Relaxed structures: I41md NbP(001) on Pnma Sr2Sn(100)

10 cells of NbP(001) on 2 of Sr2Sn(100), with [130] along [001]; the film is strained by +1.5% and −4.4% in the plane and +1.5% along its normal. The learned potential PET-MAD placed the film on the substrate, for up to three pairs of terminations. DFT then relaxed up to 6 Å on each side of the interface, with the rest of the substrate held and the rest of the film rigid, and the same atoms of each slab alone.

The interface (50 Nb, 50 P, 24 Sn and 48 Sr atoms), relaxed in r2SCAN+rVV10:
172
Lattice="0 10.0776 0 -10.7009 0 0 0 0 51.84" pbc="T T F"
Sr -9.361 8.2 6.819
Sr -4.01 8.2 6.819
Sr -9.365 4.123 7.301
Sr -4.014 4.123 7.301
Sn -6.684 6.237 8.087
Sn -1.333 6.237 8.087
Sn -9.36 1.127 8.537
Sn -4.01 1.127 8.537
Sr -6.685 9.497 9.255
Sr -1.334 9.497 9.255
Sr -6.683 3.242 10.227
Sr -1.332 3.242 10.227
Sr -9.356 6.861 10.681
Sr -4.005 6.861 10.681
Sr -9.363 0.743 11.846
Sr -4.013 0.743 11.846
Sn -9.363 3.962 12.643
Sn -4.013 3.962 12.643
Sn -6.688 9 12.624
Sn -1.338 9 12.624
Sr -6.688 5.782 13.421
Sr -1.338 5.782 13.421
Sr -6.688 1.824 14.552
Sr -1.338 1.824 14.552
Sr -9.363 8.253 14.909
Sr -4.013 8.253 14.909
Sr -9.363 4.296 16.04
Sr -4.013 4.296 16.04
Sn -9.363 1.077 16.838
Sn -4.013 1.077 16.838
Sn -6.688 6.116 16.818
Sn -1.338 6.116 16.818
Sr -6.688 9.335 17.616
Sr -1.338 9.335 17.616
Sr -6.688 3.214 18.746
Sr -1.338 3.214 18.746
Sr -9.363 6.863 19.104
Sr -4.013 6.863 19.104
Sr -9.363 0.743 20.234
Sr -4.013 0.743 20.234
Sn -9.363 3.962 21.032
Sn -4.013 3.962 21.032
Sn -6.688 9 21.012
Sn -1.338 9 21.012
Sr -6.688 5.782 21.81
Sr -1.338 5.782 21.81
Sr -6.688 1.824 22.94
Sr -1.338 1.824 22.94
Sr -9.363 8.253 23.298
Sr -4.013 8.253 23.298
Sr -9.363 4.296 24.428
Sr -4.013 4.296 24.428
Sn -9.363 1.077 25.226
Sn -4.013 1.077 25.226
Sn -6.688 6.116 25.206
Sn -1.338 6.116 25.206
Sr -6.636 9.338 25.907
Sr -1.458 9.376 26.125
Sr -6.616 2.817 26.967
Sr -1.131 3.136 27.021
Sr -9.381 7.034 27.217
Sr -4.106 6.546 27.328
Sr -9.62 0.771 29.421
Sr -3.723 2.864 29.977
Sr -7.908 4.814 30.004
Sr -1.421 6.591 30.017
Sr -5.966 8.805 29.981
Sr -2.424 9.823 30.187
Sn -0.424 3.574 30.549
Sn -6.791 1.802 30.626
Sn -4.699 5.845 30.642
Sn -9.076 7.829 30.635
Nb -4.752 0.734 32.626
Nb -1.419 1.749 32.639
Nb -8.998 2.747 32.581
Nb -5.775 3.771 32.642
Nb -2.556 4.757 32.602
Nb -10.045 5.763 32.611
Nb -6.85 6.764 32.625
Nb -3.676 7.798 32.631
Nb -0.356 8.822 32.644
Nb -7.933 9.809 32.598
P -2.558 9.818 33.422
P -10.007 0.751 33.53
P -3.619 2.737 33.469
P -7.926 4.754 33.494
P -1.49 6.795 33.451
P -5.818 8.792 33.486
P -6.864 1.752 33.563
P -0.419 3.769 33.57
P -4.689 5.774 33.574
P -8.975 7.776 33.575
Nb -3.091 1.241 35.435
Nb -2.027 8.293 35.425
Nb -6.306 0.224 35.466
Nb -10.58 2.243 35.478
Nb -7.382 3.268 35.471
Nb -4.155 4.247 35.462
Nb -0.965 5.29 35.455
Nb -8.442 6.266 35.472
Nb -5.245 7.3 35.465
Nb -9.516 9.31 35.479
P -0.964 0.226 36.437
P -5.232 2.239 36.442
P -2.021 3.252 36.441
P -6.296 5.27 36.448
P -3.101 6.289 36.438
P -10.592 7.294 36.443
P -4.159 9.308 36.433
P -8.44 1.245 36.454
P -9.525 4.267 36.451
P -7.379 8.291 36.451
Nb -10.051 0.736 38.334
Nb -6.841 1.744 38.334
Nb -3.631 2.752 38.334
Nb -0.42 3.76 38.334
Nb -7.911 4.767 38.334
Nb -4.701 5.775 38.334
Nb -1.49 6.783 38.334
Nb -8.981 7.791 38.334
Nb -5.771 8.799 38.334
Nb -2.561 9.806 38.334
P -4.7 0.737 39.313
P -1.49 1.745 39.313
P -8.98 2.753 39.313
P -5.77 3.76 39.313
P -2.56 4.768 39.313
P -10.051 5.776 39.313
P -6.84 6.784 39.313
P -3.63 7.792 39.313
P -0.42 8.799 39.313
P -7.91 9.807 39.313
Nb -0.952 0.231 41.228
Nb -8.443 1.239 41.228
Nb -5.232 2.247 41.228
Nb -2.022 3.255 41.228
Nb -9.513 4.262 41.228
Nb -6.302 5.27 41.228
Nb -3.092 6.278 41.228
Nb -10.583 7.286 41.228
Nb -7.372 8.293 41.228
Nb -4.162 9.301 41.228
P -6.303 0.23 42.217
P -3.092 1.238 42.217
P -10.583 2.246 42.217
P -7.373 3.253 42.217
P -4.162 4.261 42.217
P -0.952 5.269 42.217
P -8.443 6.277 42.217
P -5.233 7.284 42.217
P -2.022 8.292 42.217
P -9.513 9.3 42.217
Nb -4.694 0.733 44.143
Nb -1.484 1.741 44.143
Nb -8.974 2.749 44.143
Nb -5.764 3.757 44.143
Nb -2.554 4.764 44.143
Nb -10.044 5.772 44.143
Nb -6.834 6.78 44.143
Nb -3.624 7.788 44.143
Nb -0.414 8.795 44.143
Nb -7.904 9.803 44.143
P -10.047 0.734 45.079
P -6.837 1.742 45.079
P -3.626 2.749 45.079
P -0.416 3.757 45.079
P -7.907 4.765 45.079
P -4.696 5.773 45.079
P -1.486 6.78 45.079
P -8.977 7.788 45.079
P -5.767 8.796 45.079
P -2.556 9.804 45.079

The strained slab of I41md NbP(001) alone (50 Nb and 50 P atoms), relaxed in r2SCAN+rVV10:
100
Lattice="0 10.0776 0 -10.7009 0 0 0 0 25.6" pbc="T T F"
Nb -4.694 0.744 6.535
Nb -1.483 1.751 6.535
Nb -8.975 2.76 6.535
Nb -5.763 3.767 6.535
Nb -2.554 4.775 6.535
Nb -10.043 5.782 6.535
Nb -6.835 6.79 6.535
Nb -3.623 7.798 6.535
Nb -0.414 8.806 6.535
Nb -7.903 9.813 6.535
P -10.044 0.744 7.409
P -6.834 1.752 7.409
P -3.623 2.759 7.409
P -0.414 3.767 7.409
P -7.904 4.774 7.409
P -4.694 5.783 7.409
P -1.483 6.79 7.409
P -8.975 7.798 7.409
P -5.763 8.806 7.409
P -2.554 9.814 7.409
Nb -6.298 0.24 9.347
Nb -3.088 1.248 9.347
Nb -10.579 2.255 9.347
Nb -7.368 3.263 9.347
Nb -4.158 4.271 9.347
Nb -0.948 5.279 9.347
Nb -8.438 6.287 9.347
Nb -5.228 7.294 9.347
Nb -2.018 8.302 9.347
Nb -9.508 9.31 9.347
P -0.948 0.24 10.333
P -8.438 1.248 10.333
P -5.228 2.255 10.333
P -2.018 3.263 10.333
P -9.508 4.271 10.333
P -6.298 5.279 10.333
P -3.088 6.286 10.333
P -10.579 7.294 10.333
P -7.368 8.302 10.333
P -4.158 9.31 10.333
Nb -10.043 0.743 12.223
Nb -6.833 1.751 12.223
Nb -3.623 2.759 12.223
Nb -0.412 3.767 12.223
Nb -7.903 4.774 12.223
Nb -4.693 5.782 12.223
Nb -1.482 6.79 12.223
Nb -8.973 7.798 12.223
Nb -5.763 8.806 12.223
Nb -2.553 9.813 12.223
P -4.692 0.744 13.201
P -1.482 1.752 13.201
P -8.973 2.76 13.201
P -5.762 3.767 13.201
P -2.552 4.775 13.201
P -10.043 5.783 13.201
P -6.832 6.791 13.201
P -3.622 7.799 13.201
P -0.412 8.806 13.201
P -7.902 9.814 13.201
Nb -0.944 0.238 15.116
Nb -8.435 1.246 15.116
Nb -5.224 2.254 15.116
Nb -2.014 3.261 15.116
Nb -9.505 4.269 15.116
Nb -6.295 5.277 15.116
Nb -3.084 6.285 15.116
Nb -10.575 7.293 15.116
Nb -7.365 8.3 15.116
Nb -4.154 9.308 15.116
P -6.295 0.237 16.105
P -3.084 1.245 16.105
P -10.575 2.253 16.105
P -7.365 3.26 16.105
P -4.155 4.268 16.105
P -0.944 5.276 16.105
P -8.435 6.284 16.105
P -5.225 7.291 16.105
P -2.014 8.299 16.105
P -9.505 9.307 16.105
Nb -4.686 0.74 18.031
Nb -1.476 1.748 18.031
Nb -8.966 2.756 18.031
Nb -5.756 3.764 18.031
Nb -2.546 4.771 18.031
Nb -10.037 5.779 18.031
Nb -6.826 6.787 18.031
Nb -3.616 7.795 18.031
Nb -0.406 8.802 18.031
Nb -7.896 9.81 18.031
P -10.039 0.741 18.967
P -6.829 1.749 18.967
P -3.618 2.756 18.967
P -0.408 3.764 18.967
P -7.899 4.772 18.967
P -4.689 5.78 18.967
P -1.478 6.787 18.967
P -8.969 7.795 18.967
P -5.759 8.803 18.967
P -2.549 9.811 18.967
